Relaxed surfaces of WN4Si2 (P63/mmc)

Miller indices refer to the conventional cell with roughly a = 2.9 Å, c = 19.7 Å. A slab's termination, or an adsorbate's site, needn't be the most stable one. Unless it was free, the lattice is the bulk crystal's, which may come from another functional.

A (0001) slab (8 N, 4 Si and 2 W atoms), relaxed in r2SCAN+rVV10:
14
Lattice="2.8946 0 0 -1.4473 2.5068 0 0 0 31.5257" pbc="T T F"
N 0 1.671 7.361
Si 1.447 0.836 7.854
N 1.447 0.836 9.589
W 0 0 10.839
N 1.447 0.836 12.089
Si 1.447 0.836 13.823
N 0 1.671 14.312
N 1.447 0.836 17.214
Si 0 1.671 17.702
N 0 1.671 19.437
W 0 0 20.687
N 0 1.671 21.937
Si 0 1.671 23.671
N 1.447 0.836 24.164

A (0001) slab (16 N, 8 Si and 4 W atoms), relaxed in r2SCAN+rVV10 with the first 14 atoms held:
28
Lattice="2.8946 0 0 -1.4473 2.5068 0 0 0 51.2087" pbc="T T F"
N 1.447 0.836 17.211
Si 0 1.671 17.7
N 0 1.671 19.434
W 0 0 20.684
N 0 1.671 21.933
Si 0 1.671 23.667
N 1.447 0.836 24.156
N 0 1.671 27.053
Si 1.447 0.836 27.541
N 1.447 0.836 29.275
W 0 0 30.525
N 1.447 0.836 31.775
Si 1.447 0.836 33.509
N 0 1.671 33.997
N 0 1.671 7.361
Si 1.447 0.836 7.854
N 1.447 0.836 9.589
W 0 0 10.839
N 1.447 0.836 12.089
Si 1.447 0.836 13.823
N 0 1.671 14.312
N 1.447 0.836 36.897
Si 0 1.671 37.385
N 0 1.671 39.12
W 0 0 40.37
N 0 1.671 41.62
Si 0 1.671 43.354
N 1.447 0.836 43.847
